Relaxed structures from a DFT study of Zn at the coincidence interface of Cu(111) with N-terminated WC-type TaN(0001)

They can include metastable forms and reference structures, such as a clean host or a free molecule. Learned potentials proposed many of the starting structures, and made any amorphous part.

A periodic cell (Cu83N36Ta27Zn), relaxed in r2SCAN with the first 30 atoms held:
147
Lattice="7.5849 4.3791 0 -7.5849 4.3791 0 0 0 23.9352" pbc="T T T"
Ta 0.839 1.458 19.832
Ta -1.682 2.921 19.832
Ta 3.375 2.921 19.832
Ta -4.218 4.385 19.832
Ta 0.839 4.386 19.832
Ta 5.896 4.386 19.832
Ta -1.69 5.837 19.832
Ta 3.367 5.837 19.832
Ta 0.846 7.3 19.832
N -3.373 2.922 20.979
N 1.684 2.921 20.979
N -0.844 7.301 20.979
N -0.844 1.462 21.097
N -5.901 4.381 21.088
N -0.844 4.381 21.088
N 4.212 4.381 21.088
N -3.372 5.841 21.097
N 1.684 5.841 21.097
Cu 0.449 0.778 22.65
Cu -0.899 2.923 22.65
Cu 4.158 2.923 22.65
Cu -4.611 5.063 22.65
Cu 0.446 5.063 22.65
Cu 5.502 5.063 22.65
Cu -2.079 5.157 22.65
Cu 2.977 5.157 22.65
Cu 1.63 7.302 22.65
Cu -3.373 2.922 22.855
Cu 1.684 2.921 22.855
Cu -0.844 7.301 22.855
Cu -2.104 2.172 0.84
Cu 0.397 2.199 0.839
Cu 2.953 2.172 0.839
Cu -5.902 4.383 0.774
Cu -3.359 4.399 0.838
Cu -0.846 4.383 0.774
Cu 1.698 4.399 0.839
Cu 4.211 4.383 0.774
Cu 6.755 4.399 0.839
Cu -2.131 6.579 0.84
Cu 0.425 6.551 0.839
Cu 2.925 6.578 0.84
Cu -0.846 1.468 2.904
Cu 1.679 1.461 2.882
Cu -4.641 3.662 2.882
Cu -2.104 3.658 2.881
Cu 0.415 3.662 2.883
Cu 2.953 3.657 2.881
Cu 5.472 3.662 2.883
Cu -3.375 5.847 2.902
Cu -0.849 5.84 2.884
Cu 1.682 5.847 2.904
Cu 4.207 5.84 2.883
Cu 0.425 8.037 2.882
Cu -0.846 2.933 4.949
Cu 1.683 2.929 4.949
Cu 4.213 2.931 4.949
Cu -4.638 5.121 4.947
Cu -2.111 5.121 4.95
Cu -0.843 7.31 4.95
Cu 0.418 0.741 4.95
Cu -3.374 2.929 4.95
Cu 0.419 5.121 4.951
Cu 2.946 5.118 4.95
Cu 5.475 5.121 4.95
Cu 1.684 7.311 4.95
Cu -2.103 2.205 7.019
Cu 0.413 2.202 7.014
Cu 2.956 2.205 7.013
Cu -5.9 4.395 6.997
Cu -3.376 4.399 7.014
Cu -0.846 4.397 6.998
Cu 1.68 4.398 7.018
Cu 4.213 4.394 6.996
Cu 6.739 4.401 7.018
Cu -2.108 6.581 7.014
Cu 0.429 6.585 7.018
Cu 2.945 6.574 7.016
Cu -0.848 1.481 9.13
Cu 1.691 1.471 9.051
Cu -4.655 3.651 9.055
Cu -2.103 3.69 9.063
Cu 0.394 3.664 9.062
Cu 2.954 3.69 9.063
Cu 5.458 3.663 9.063
Cu -0.825 5.844 9.065
Cu 4.229 5.835 9.063
Cu -3.362 5.864 9.113
Cu 1.683 5.854 9.129
Cu 0.425 8.069 9.064
Cu -3.373 2.931 10.984
Cu 1.676 2.944 10.984
Cu -0.849 7.319 10.988
Cu 0.422 0.796 11.189
Cu -0.902 2.937 11.194
Cu 4.164 2.95 11.187
Zn -4.623 5.091 11.168
Cu 0.447 5.078 11.195
Cu 5.498 5.087 11.194
Cu -2.069 5.18 11.188
Cu 2.969 5.174 11.194
Cu 1.614 7.3 11.19
N -5.896 4.38 12.748
N -0.845 1.463 12.759
N -0.843 4.383 12.75
N 4.215 4.386 12.751
N -3.372 5.837 12.755
N 1.686 5.841 12.758
N -3.376 2.933 12.863
N 1.69 2.914 12.861
N -0.841 7.298 12.864
Ta 0.84 1.458 14.016
Ta -1.681 2.921 14.013
Ta 3.377 2.923 14.015
Ta -4.214 4.382 14.029
Ta 0.842 4.383 14.012
Ta 5.899 4.383 14.012
Ta -1.688 5.836 14.016
Ta 3.369 5.837 14.013
Ta 0.848 7.301 14.016
N -0.843 1.462 15.504
N -3.37 2.92 15.51
N 1.686 2.921 15.508
N -5.901 4.38 15.505
N -0.842 4.381 15.502
N 4.213 4.381 15.503
N -3.37 5.842 15.506
N 1.685 5.84 15.503
N -0.842 7.3 15.509
Ta 0.842 1.462 16.923
Ta -1.686 2.921 16.923
Ta 3.37 2.921 16.923
Ta -4.214 4.381 16.925
Ta 0.843 4.381 16.923
Ta 5.899 4.381 16.923
Ta -1.685 5.841 16.923
Ta 3.371 5.841 16.923
Ta 0.842 7.3 16.924
N -0.844 1.462 18.344
N -3.372 2.921 18.338
N 1.685 2.922 18.337
N -5.901 4.381 18.343
N -0.843 4.381 18.343
N 4.213 4.381 18.342
N -3.372 5.841 18.344
N 1.685 5.841 18.344
N -0.844 7.301 18.338

A periodic cell (Cu83N36Ta27Zn), relaxed in r2SCAN with the first 30 atoms held:
147
Lattice="7.5849 4.3791 0 -7.5849 4.3791 0 0 0 23.9352" pbc="T T T"
Ta 0.839 1.458 19.832
Ta -1.682 2.921 19.832
Ta 3.375 2.921 19.832
Ta -4.218 4.385 19.832
Ta 0.839 4.386 19.832
Ta 5.896 4.386 19.832
Ta -1.69 5.837 19.832
Ta 3.367 5.837 19.832
Ta 0.846 7.3 19.832
N -3.373 2.922 20.979
N 1.684 2.921 20.979
N -0.844 7.301 20.979
N -0.844 1.462 21.097
N -5.901 4.381 21.088
N -0.844 4.381 21.088
N 4.212 4.381 21.088
N -3.372 5.841 21.097
N 1.684 5.841 21.097
Cu 0.449 0.778 22.65
Cu -0.899 2.923 22.65
Cu 4.158 2.923 22.65
Cu -4.611 5.063 22.65
Cu 0.446 5.063 22.65
Cu 5.502 5.063 22.65
Cu -2.079 5.157 22.65
Cu 2.977 5.157 22.65
Cu 1.63 7.302 22.65
Cu -3.373 2.922 22.855
Cu 1.684 2.921 22.855
Cu -0.844 7.301 22.855
Cu -2.102 2.169 0.838
Cu 0.398 2.196 0.839
Cu 2.954 2.169 0.839
Cu -5.901 4.38 0.774
Cu -3.358 4.397 0.839
Cu -0.845 4.38 0.773
Cu 1.7 4.397 0.838
Cu 4.212 4.38 0.774
Cu 6.756 4.396 0.839
Cu 0.426 6.548 0.838
Cu -2.13 6.575 0.84
Cu 2.927 6.575 0.84
Cu -0.844 1.462 2.903
Cu 1.681 1.454 2.882
Cu -4.638 3.656 2.883
Cu -2.101 3.652 2.881
Cu 0.418 3.656 2.879
Cu 2.955 3.652 2.881
Cu 5.475 3.656 2.883
Cu -3.373 5.842 2.904
Cu -0.847 5.834 2.882
Cu 1.685 5.841 2.903
Cu 4.212 5.835 2.882
Cu 0.427 8.029 2.881
Cu 0.421 0.727 4.946
Cu -0.841 2.923 4.946
Cu 1.686 2.921 4.947
Cu -2.109 5.112 4.949
Cu 0.422 5.111 4.946
Cu 2.953 5.114 4.947
Cu -3.368 2.922 4.951
Cu 4.215 2.924 4.951
Cu -4.636 5.112 4.95
Cu 5.48 5.112 4.951
Cu -0.842 7.298 4.951
Cu 1.688 7.3 4.951
Cu -2.097 2.193 7.018
Cu 0.421 2.177 7.008
Cu 2.958 2.194 7.018
Cu -5.897 4.381 6.999
Cu -3.375 4.39 7.018
Cu -0.845 4.386 6.991
Cu 1.694 4.392 7.006
Cu 4.219 4.384 7
Cu 6.742 4.384 7.019
Cu -2.11 6.567 7.019
Cu 0.432 6.572 7.018
Cu 2.952 6.568 7.021
Cu 1.713 1.436 9.069
Cu -0.845 1.453 9.134
Cu -4.653 3.647 9.067
Zn 0.404 3.648 9.069
Cu 5.462 3.648 9.068
Cu -2.113 3.676 9.065
Cu 2.973 3.676 9.069
Cu -3.366 5.844 9.132
Cu -0.83 5.84 9.066
Cu 4.233 5.827 9.067
Cu 1.695 5.854 9.136
Cu 0.431 8.055 9.067
Cu -3.371 2.921 10.99
Cu 1.702 2.918 10.995
Cu -0.838 7.305 10.991
Cu 0.45 0.783 11.198
Cu -0.901 2.92 11.204
Cu 4.17 2.919 11.195
Cu -4.6 5.066 11.195
Cu 0.453 5.073 11.208
Cu 5.509 5.065 11.196
Cu -2.078 5.161 11.196
Cu 2.979 5.159 11.199
Cu 1.636 7.304 11.197
N -0.843 1.463 12.759
N -5.9 4.384 12.75
N -0.842 4.384 12.751
N 4.214 4.384 12.75
N -3.372 5.843 12.757
N 1.686 5.844 12.76
N -3.371 2.923 12.867
N 1.683 2.924 12.869
N -0.843 7.303 12.868
Ta 0.84 1.458 14.016
Ta -1.681 2.923 14.016
Ta 3.376 2.923 14.014
Ta -4.216 4.386 14.014
Ta 0.84 4.386 14.018
Ta 5.897 4.386 14.015
Ta -1.688 5.838 14.015
Ta 3.369 5.838 14.015
Ta 0.848 7.302 14.014
N -0.843 1.463 15.504
N -3.371 2.922 15.509
N 1.685 2.922 15.51
N -5.9 4.382 15.503
N -0.843 4.382 15.503
N 4.213 4.382 15.503
N -3.372 5.842 15.504
N 1.685 5.842 15.505
N -0.843 7.301 15.509
Ta 0.842 1.463 16.924
Ta -1.687 2.922 16.924
Ta 3.37 2.922 16.923
Ta -4.214 4.382 16.923
Ta 0.842 4.382 16.924
Ta 5.899 4.382 16.923
Ta -1.686 5.842 16.923
Ta 3.371 5.842 16.924
Ta 0.842 7.301 16.923
N -0.844 1.462 18.344
N -3.372 2.922 18.338
N 1.685 2.922 18.338
N -5.9 4.382 18.343
N -0.844 4.382 18.343
N 4.213 4.382 18.343
N -3.372 5.841 18.344
N 1.685 5.842 18.344
N -0.844 7.301 18.337

A periodic cell (Cu83N36Ta27Zn), relaxed in r2SCAN with the first 30 atoms held:
147
Lattice="7.5849 4.3791 0 -7.5849 4.3791 0 0 0 23.9352" pbc="T T T"
Ta 0.839 1.458 19.832
Ta -1.682 2.921 19.832
Ta 3.375 2.921 19.832
Ta -4.218 4.385 19.832
Ta 0.839 4.386 19.832
Ta 5.896 4.386 19.832
Ta -1.69 5.837 19.832
Ta 3.367 5.837 19.832
Ta 0.846 7.3 19.832
N -3.373 2.922 20.979
N 1.684 2.921 20.979
N -0.844 7.301 20.979
N -0.844 1.462 21.097
N -5.901 4.381 21.088
N -0.844 4.381 21.088
N 4.212 4.381 21.088
N -3.372 5.841 21.097
N 1.684 5.841 21.097
Cu 0.449 0.778 22.65
Cu -0.899 2.923 22.65
Cu 4.158 2.923 22.65
Cu -4.611 5.063 22.65
Cu 0.446 5.063 22.65
Cu 5.502 5.063 22.65
Cu -2.079 5.157 22.65
Cu 2.977 5.157 22.65
Cu 1.63 7.302 22.65
Cu -3.373 2.922 22.855
Cu 1.684 2.921 22.855
Cu -0.844 7.301 22.855
Cu -2.102 2.17 0.838
Cu 0.399 2.197 0.839
Cu 2.955 2.17 0.839
Cu -5.901 4.38 0.774
Cu -3.357 4.397 0.839
Cu -0.844 4.38 0.774
Cu 1.7 4.396 0.839
Cu 4.212 4.38 0.774
Cu 6.756 4.397 0.838
Cu 0.426 6.548 0.839
Cu -2.129 6.575 0.84
Cu 2.927 6.576 0.84
Cu -0.843 1.463 2.901
Cu 1.683 1.456 2.882
Cu -4.638 3.657 2.883
Cu -2.101 3.652 2.881
Cu 0.419 3.656 2.882
Cu 2.957 3.653 2.882
Cu 5.476 3.656 2.882
Cu -3.371 5.842 2.903
Cu -0.845 5.833 2.883
Cu 1.685 5.842 2.903
Cu 4.211 5.835 2.882
Cu 0.428 8.031 2.881
Cu 0.422 0.733 4.947
Cu -3.371 2.923 4.948
Cu -0.84 2.923 4.947
Cu 1.691 2.923 4.947
Cu 4.218 2.923 4.95
Cu -4.634 5.114 4.95
Cu 0.424 5.111 4.95
Cu 5.48 5.112 4.947
Cu -0.84 7.297 4.948
Cu -2.107 5.11 4.95
Cu 2.952 5.113 4.95
Cu 1.687 7.302 4.95
Cu -2.102 2.198 7.008
Cu 0.43 2.192 7.008
Cu 2.964 2.196 7.018
Cu -5.895 4.384 6.997
Cu -3.373 4.39 7.018
Cu -0.838 4.384 6.997
Cu 1.69 4.39 7.018
Cu 4.218 4.384 6.998
Cu 6.744 4.38 7.008
Cu -2.106 6.564 7.019
Cu 0.433 6.57 7.019
Cu 2.948 6.569 7.02
Cu 1.72 1.447 9.066
Zn -0.837 1.465 9.131
Cu -4.649 3.646 9.067
Cu 5.455 3.637 9.067
Cu -2.101 3.687 9.066
Cu 0.411 3.66 9.067
Cu 2.959 3.675 9.066
Cu -3.365 5.844 9.132
Cu -0.821 5.829 9.067
Cu 1.692 5.844 9.133
Cu 4.223 5.826 9.067
Cu 0.441 8.045 9.066
Cu -3.366 2.922 10.991
Cu 1.688 2.923 10.991
Cu -0.837 7.304 10.991
Cu 0.457 0.781 11.206
Cu -0.894 2.926 11.206
Cu 4.162 2.92 11.195
Cu -4.6 5.066 11.195
Cu 0.455 5.07 11.196
Cu 5.509 5.063 11.206
Cu -2.076 5.163 11.195
Cu 2.977 5.159 11.195
Cu 1.639 7.299 11.196
N -0.844 1.464 12.759
N -5.898 4.383 12.753
N -0.843 4.387 12.753
N 4.212 4.383 12.753
N -3.372 5.843 12.758
N 1.685 5.843 12.758
N -3.372 2.923 12.867
N 1.684 2.924 12.867
N -0.843 7.303 12.867
Ta 0.841 1.458 14.017
Ta -1.681 2.924 14.016
Ta 3.376 2.923 14.015
Ta -4.215 4.386 14.015
Ta 0.841 4.386 14.015
Ta 5.897 4.385 14.017
Ta -1.689 5.838 14.015
Ta 3.369 5.838 14.015
Ta 0.847 7.302 14.014
N -0.843 1.463 15.504
N -3.371 2.922 15.509
N 1.685 2.922 15.509
N -5.9 4.382 15.503
N -0.844 4.382 15.503
N 4.213 4.382 15.503
N -3.372 5.842 15.505
N 1.685 5.842 15.504
N -0.843 7.301 15.509
Ta 0.842 1.463 16.924
Ta -1.687 2.922 16.924
Ta 3.37 2.922 16.924
Ta -4.214 4.381 16.924
Ta 0.842 4.382 16.923
Ta 5.899 4.381 16.924
Ta -1.686 5.842 16.924
Ta 3.371 5.842 16.923
Ta 0.842 7.301 16.923
N -0.844 1.462 18.344
N -3.372 2.922 18.337
N 1.685 2.922 18.338
N -5.9 4.381 18.343
N -0.844 4.382 18.343
N 4.213 4.382 18.343
N -3.372 5.841 18.344
N 1.684 5.841 18.344
N -0.844 7.301 18.338

A periodic cell (Cu83N36Ta27Zn), relaxed in r2SCAN with the first 30 atoms held:
147
Lattice="7.5849 4.3791 0 -7.5849 4.3791 0 0 0 23.9352" pbc="T T T"
Ta 0.839 1.458 19.832
Ta -1.682 2.921 19.832
Ta 3.375 2.921 19.832
Ta -4.218 4.385 19.832
Ta 0.839 4.386 19.832
Ta 5.896 4.386 19.832
Ta -1.69 5.837 19.832
Ta 3.367 5.837 19.832
Ta 0.846 7.3 19.832
N -3.373 2.922 20.979
N 1.684 2.921 20.979
N -0.844 7.301 20.979
N -0.844 1.462 21.097
N -5.901 4.381 21.088
N -0.844 4.381 21.088
N 4.212 4.381 21.088
N -3.372 5.841 21.097
N 1.684 5.841 21.097
Cu 0.449 0.778 22.65
Cu -0.899 2.923 22.65
Cu 4.158 2.923 22.65
Cu -4.611 5.063 22.65
Cu 0.446 5.063 22.65
Cu 5.502 5.063 22.65
Cu -2.079 5.157 22.65
Cu 2.977 5.157 22.65
Cu 1.63 7.302 22.65
Cu -3.373 2.922 22.855
Cu 1.684 2.921 22.855
Cu -0.844 7.301 22.855
Cu -2.103 2.169 0.839
Cu 0.398 2.196 0.84
Cu 2.954 2.169 0.839
Cu -5.901 4.38 0.774
Cu -3.357 4.396 0.84
Cu -0.845 4.38 0.774
Cu 1.699 4.396 0.839
Cu 4.212 4.38 0.774
Cu 6.756 4.396 0.839
Cu 0.426 6.549 0.84
Cu -2.13 6.576 0.84
Cu 2.927 6.575 0.84
Cu -0.844 1.462 2.904
Cu 1.682 1.455 2.883
Cu -4.638 3.656 2.884
Cu -2.101 3.651 2.883
Cu 0.418 3.656 2.883
Cu 2.955 3.651 2.882
Cu 5.475 3.656 2.884
Cu -3.372 5.841 2.904
Cu -0.847 5.834 2.884
Cu 1.684 5.841 2.904
Cu 4.21 5.834 2.884
Cu 0.427 8.03 2.883
Cu 4.216 2.923 4.95
Cu -4.634 5.113 4.95
Cu 0.423 5.111 4.95
Cu 0.422 0.732 4.95
Cu -3.369 2.921 4.951
Cu -0.84 2.923 4.95
Cu 1.688 2.921 4.95
Cu -2.107 5.111 4.951
Cu 2.95 5.111 4.95
Cu 5.48 5.112 4.951
Cu -0.841 7.3 4.951
Cu 1.688 7.301 4.951
Cu -2.094 2.194 7.018
Cu 0.424 2.188 7.021
Cu 2.959 2.194 7.02
Cu -5.895 4.382 6.997
Cu -3.372 4.389 7.017
Cu -0.84 4.384 6.997
Cu 1.686 4.386 7.02
Cu 4.219 4.384 6.997
Cu 6.744 4.389 7.017
Cu -2.108 6.567 7.018
Cu 0.432 6.57 7.017
Cu 2.95 6.564 7.019
Cu 1.708 1.432 9.062
Cu -0.837 1.463 9.13
Cu -4.65 3.641 9.062
Cu 5.468 3.649 9.062
Cu -2.102 3.678 9.061
Cu 0.392 3.655 9.062
Cu 2.974 3.683 9.06
Cu -3.365 5.844 9.13
Cu -0.826 5.831 9.062
Cu 1.69 5.844 9.13
Cu 4.24 5.831 9.062
Cu 0.431 8.048 9.062
Cu -3.367 2.923 10.986
Zn 1.69 2.923 10.977
Cu -0.838 7.302 10.987
Cu 0.44 0.764 11.193
Cu -0.908 2.921 11.193
Cu 4.185 2.92 11.194
Cu -4.593 5.054 11.193
Cu 0.447 5.086 11.194
Cu 5.509 5.067 11.19
Cu -2.075 5.157 11.189
Cu 2.987 5.173 11.192
Cu 1.638 7.303 11.19
N -5.9 4.39 12.748
N -0.838 4.381 12.747
N 4.208 4.381 12.747
N -0.838 1.467 12.755
N -3.377 5.846 12.755
N 1.684 5.837 12.755
N -3.372 2.923 12.863
N 1.685 2.923 12.878
N -0.844 7.303 12.864
Ta 0.84 1.457 14.023
Ta -1.681 2.923 14.012
Ta 3.377 2.923 14.023
Ta -4.216 4.386 14.012
Ta 0.839 4.387 14.023
Ta 5.897 4.386 14.011
Ta -1.689 5.837 14.011
Ta 3.368 5.838 14.012
Ta 0.848 7.302 14.011
N -0.844 1.462 15.504
N -3.371 2.922 15.507
N 1.685 2.922 15.512
N -5.9 4.381 15.503
N -0.844 4.383 15.502
N 4.214 4.382 15.503
N -3.371 5.842 15.504
N 1.685 5.842 15.503
N -0.843 7.301 15.508
Ta 0.842 1.462 16.924
Ta -1.687 2.922 16.923
Ta 3.37 2.922 16.925
Ta -4.214 4.381 16.923
Ta 0.842 4.382 16.924
Ta 5.899 4.381 16.923
Ta -1.686 5.842 16.922
Ta 3.371 5.842 16.923
Ta 0.842 7.301 16.922
N -0.844 1.462 18.344
N -3.372 2.922 18.337
N 1.685 2.922 18.338
N -5.9 4.381 18.343
N -0.844 4.382 18.343
N 4.213 4.382 18.343
N -3.372 5.841 18.344
N 1.685 5.842 18.344
N -0.844 7.301 18.337

A slab (Cu83N36Ta27Zn), relaxed in r2SCAN with the first 30 atoms held:
147
Lattice="7.5849 4.3791 0 -7.5849 4.3791 0 0 0 35.15" pbc="T T F"
Ta 0.838 1.462 13.418
Ta -1.683 2.925 13.418
Ta 3.374 2.925 13.418
Ta -4.218 4.389 13.418
Ta 0.839 4.39 13.418
Ta 5.895 4.39 13.418
Ta -1.69 5.841 13.418
Ta 3.366 5.841 13.418
Ta 0.846 7.304 13.418
N -3.373 2.926 14.565
N 1.684 2.925 14.565
N -0.845 7.305 14.565
N -0.845 1.466 14.683
N -5.901 4.385 14.675
N -0.845 4.385 14.675
N 4.212 4.385 14.675
N -3.373 5.845 14.683
N 1.684 5.845 14.683
Cu 0.448 0.782 16.236
Cu -0.899 2.927 16.236
Cu 4.157 2.927 16.236
Cu -4.612 5.067 16.236
Cu 0.445 5.067 16.236
Cu 5.502 5.067 16.236
Cu -2.08 5.161 16.236
Cu 2.977 5.161 16.236
Cu 1.629 7.306 16.236
Cu -3.373 2.926 16.441
Cu 1.684 2.925 16.441
Cu -0.845 7.305 16.441
N -0.844 1.464 6.494
N -3.372 2.924 6.495
N 1.685 2.924 6.495
N -5.9 4.383 6.494
N -0.844 4.383 6.494
N 4.213 4.383 6.494
N -3.372 5.843 6.494
N 1.685 5.843 6.494
N -0.844 7.303 6.495
Ta 0.84 1.467 7.538
Ta -1.688 2.926 7.538
Ta 3.368 2.926 7.538
Ta -4.217 4.386 7.538
Ta 0.84 4.386 7.538
Ta 5.896 4.386 7.538
Ta -1.688 5.846 7.538
Ta 3.368 5.846 7.538
Ta 0.84 7.305 7.538
N -0.845 1.466 9.102
N -3.373 2.926 9.103
N 1.683 2.926 9.103
N -5.902 4.386 9.103
N -0.845 4.386 9.102
N 4.211 4.386 9.102
N -3.374 5.845 9.102
N 1.683 5.845 9.102
N -0.845 7.305 9.103
Ta 0.841 1.466 10.509
Ta -1.688 2.925 10.509
Ta 3.369 2.925 10.509
Ta -4.216 4.385 10.509
Ta 0.841 4.385 10.509
Ta 5.897 4.385 10.509
Ta -1.687 5.845 10.509
Ta 3.369 5.845 10.509
Ta 0.84 7.305 10.509
N -0.845 1.466 11.931
N -3.373 2.925 11.925
N 1.684 2.926 11.925
N -5.901 4.385 11.93
N -0.845 4.385 11.93
N 4.212 4.385 11.93
N -3.373 5.845 11.931
N 1.683 5.845 11.931
N -0.845 7.305 11.925
Cu -5.903 4.385 18.298
Cu -0.846 4.385 18.298
Cu 4.21 4.385 18.298
Cu -2.104 2.175 18.366
Cu 0.397 2.2 18.365
Cu 2.953 2.175 18.366
Cu -3.36 4.401 18.366
Cu 1.698 4.402 18.365
Cu 6.754 4.401 18.365
Cu -2.131 6.579 18.365
Cu 0.424 6.554 18.366
Cu 2.925 6.58 18.365
Cu -0.848 1.466 20.434
Cu 1.678 1.458 20.412
Cu -4.644 3.661 20.411
Cu -2.105 3.657 20.41
Cu 0.413 3.661 20.41
Cu 2.952 3.657 20.41
Cu 5.468 3.661 20.41
Cu -3.376 5.846 20.435
Cu -0.851 5.837 20.41
Cu 1.68 5.846 20.434
Cu 4.206 5.838 20.41
Cu 0.424 8.036 20.41
Cu 0.418 0.737 22.487
Cu -3.375 2.927 22.474
Cu -0.848 2.929 22.484
Cu 1.682 2.927 22.474
Cu 4.209 2.929 22.486
Cu -4.642 5.116 22.487
Cu -2.111 5.116 22.487
Cu 0.415 5.116 22.485
Cu 2.946 5.115 22.484
Cu 5.472 5.115 22.485
Cu -0.846 7.306 22.471
Cu 1.681 7.308 22.486
Cu -2.115 2.196 24.547
Cu 0.412 2.199 24.545
Cu 2.941 2.197 24.549
Cu -3.379 4.385 24.549
Cu -0.85 4.386 24.549
Cu 1.677 4.386 24.547
Cu 4.206 4.386 24.549
Cu 6.734 4.385 24.547
Cu -2.111 6.578 24.546
Cu 0.413 6.575 24.547
Cu 2.943 6.574 24.545
Cu -5.908 4.386 24.552
Cu -0.847 1.47 26.607
Cu 1.681 1.469 26.607
Cu -4.64 3.66 26.607
Cu -2.112 3.659 26.605
Cu 0.417 3.659 26.608
Cu 2.944 3.659 26.606
Cu 5.472 3.659 26.609
Cu -3.376 5.849 26.606
Cu -0.849 5.849 26.609
Cu 1.681 5.85 26.607
Cu 4.208 5.849 26.608
Cu 0.416 8.038 26.606
Cu -0.848 2.93 28.647
Cu 0.415 5.119 28.649
Cu 2.944 5.12 28.647
Cu 5.472 5.119 28.649
Cu -0.849 7.309 28.649
Cu 0.407 0.74 28.653
Cu -3.372 2.922 28.652
Cu 1.676 2.938 28.652
Cu 4.212 2.937 28.653
Cu -2.104 5.119 28.653
Cu 1.675 7.302 28.653
Zn -4.641 5.119 28.797

A slab (Cu83N36Ta27Zn), relaxed in r2SCAN with the first 30 atoms held:
147
Lattice="7.5849 4.3791 0 -7.5849 4.3791 0 0 0 35.15" pbc="T T F"
Ta 0.838 1.462 13.418
Ta -1.683 2.925 13.418
Ta 3.374 2.925 13.418
Ta -4.218 4.389 13.418
Ta 0.839 4.39 13.418
Ta 5.895 4.39 13.418
Ta -1.69 5.841 13.418
Ta 3.366 5.841 13.418
Ta 0.846 7.304 13.418
N -3.373 2.926 14.565
N 1.684 2.925 14.565
N -0.845 7.305 14.565
N -0.845 1.466 14.683
N -5.901 4.385 14.675
N -0.845 4.385 14.675
N 4.212 4.385 14.675
N -3.373 5.845 14.683
N 1.684 5.845 14.683
Cu 0.448 0.782 16.236
Cu -0.899 2.927 16.236
Cu 4.157 2.927 16.236
Cu -4.612 5.067 16.236
Cu 0.445 5.067 16.236
Cu 5.502 5.067 16.236
Cu -2.08 5.161 16.236
Cu 2.977 5.161 16.236
Cu 1.629 7.306 16.236
Cu -3.373 2.926 16.441
Cu 1.684 2.925 16.441
Cu -0.845 7.305 16.441
N -0.844 1.464 6.496
N -3.372 2.924 6.496
N 1.685 2.924 6.496
N -5.9 4.383 6.496
N -0.844 4.383 6.496
N 4.213 4.383 6.496
N -3.372 5.843 6.496
N 1.685 5.843 6.496
N -0.844 7.303 6.496
Ta 0.84 1.467 7.539
Ta -1.688 2.927 7.539
Ta 3.369 2.926 7.539
Ta -4.216 4.386 7.539
Ta 0.84 4.386 7.539
Ta 5.897 4.386 7.539
Ta -1.688 5.846 7.539
Ta 3.369 5.846 7.539
Ta 0.84 7.306 7.539
N -0.845 1.466 9.103
N -3.373 2.926 9.104
N 1.683 2.926 9.104
N -5.902 4.386 9.103
N -0.845 4.386 9.103
N 4.212 4.386 9.103
N -3.373 5.845 9.103
N 1.683 5.845 9.103
N -0.845 7.305 9.104
Ta 0.841 1.466 10.509
Ta -1.688 2.926 10.509
Ta 3.369 2.925 10.509
Ta -4.216 4.385 10.509
Ta 0.841 4.385 10.509
Ta 5.897 4.385 10.509
Ta -1.687 5.845 10.509
Ta 3.369 5.845 10.509
Ta 0.841 7.305 10.509
N -0.845 1.466 11.931
N -3.373 2.926 11.925
N 1.684 2.926 11.925
N -5.901 4.385 11.93
N -0.845 4.385 11.93
N 4.212 4.385 11.93
N -3.373 5.845 11.931
N 1.684 5.845 11.931
N -0.845 7.305 11.925
Cu -5.903 4.381 18.298
Cu -0.846 4.381 18.298
Cu 4.211 4.381 18.298
Cu -2.103 2.171 18.365
Cu 0.397 2.196 18.365
Cu 2.953 2.171 18.366
Cu -3.359 4.398 18.366
Cu 1.698 4.397 18.365
Cu 6.754 4.397 18.367
Cu -2.131 6.575 18.366
Cu 0.424 6.55 18.365
Cu 2.926 6.575 18.365
Cu -0.846 1.459 20.435
Cu 1.679 1.451 20.411
Cu -2.103 3.649 20.411
Cu 2.953 3.65 20.411
Cu -4.643 3.653 20.411
Cu 0.414 3.653 20.41
Cu 5.47 3.653 20.411
Cu -3.376 5.839 20.435
Cu -0.849 5.83 20.411
Cu 1.682 5.838 20.435
Cu 4.208 5.831 20.411
Cu 0.425 8.027 20.411
Cu 0.419 0.722 22.485
Cu -3.373 2.917 22.475
Cu -0.845 2.918 22.486
Cu 1.683 2.916 22.473
Cu 4.21 2.919 22.488
Cu -4.641 5.105 22.487
Cu -2.112 5.106 22.485
Cu 0.417 5.104 22.486
Cu 2.951 5.106 22.485
Cu 5.475 5.105 22.488
Cu -0.846 7.293 22.474
Cu 1.683 7.296 22.487
Cu 0.417 2.175 24.543
Cu -0.856 4.377 24.546
Cu 1.688 4.375 24.542
Cu -2.113 2.183 24.551
Cu 2.944 2.182 24.551
Cu -5.906 4.368 24.554
Cu -3.38 4.373 24.551
Cu 4.211 4.374 24.553
Cu 6.737 4.368 24.551
Cu -2.115 6.564 24.551
Cu 0.415 6.562 24.551
Cu 2.948 6.564 24.551
Cu -0.853 1.442 26.617
Cu 1.689 1.442 26.618
Cu -4.639 3.642 26.616
Cu -2.123 3.641 26.618
Zn 0.419 3.642 26.621
Cu 2.959 3.641 26.617
Cu 5.475 3.641 26.616
Cu -3.373 5.831 26.616
Cu -0.852 5.842 26.618
Cu 1.688 5.843 26.616
Cu 4.21 5.831 26.617
Cu 0.418 8.022 26.617
Cu 0.417 0.723 28.664
Cu -3.378 2.908 28.661
Cu -0.853 2.907 28.684
Cu 1.688 2.907 28.683
Cu 4.213 2.908 28.662
Cu -4.636 5.098 28.661
Cu -2.109 5.099 28.664
Cu 0.417 5.107 28.684
Cu 2.943 5.099 28.663
Cu 5.47 5.098 28.661
Cu -0.846 7.294 28.662
Cu 1.681 7.294 28.661
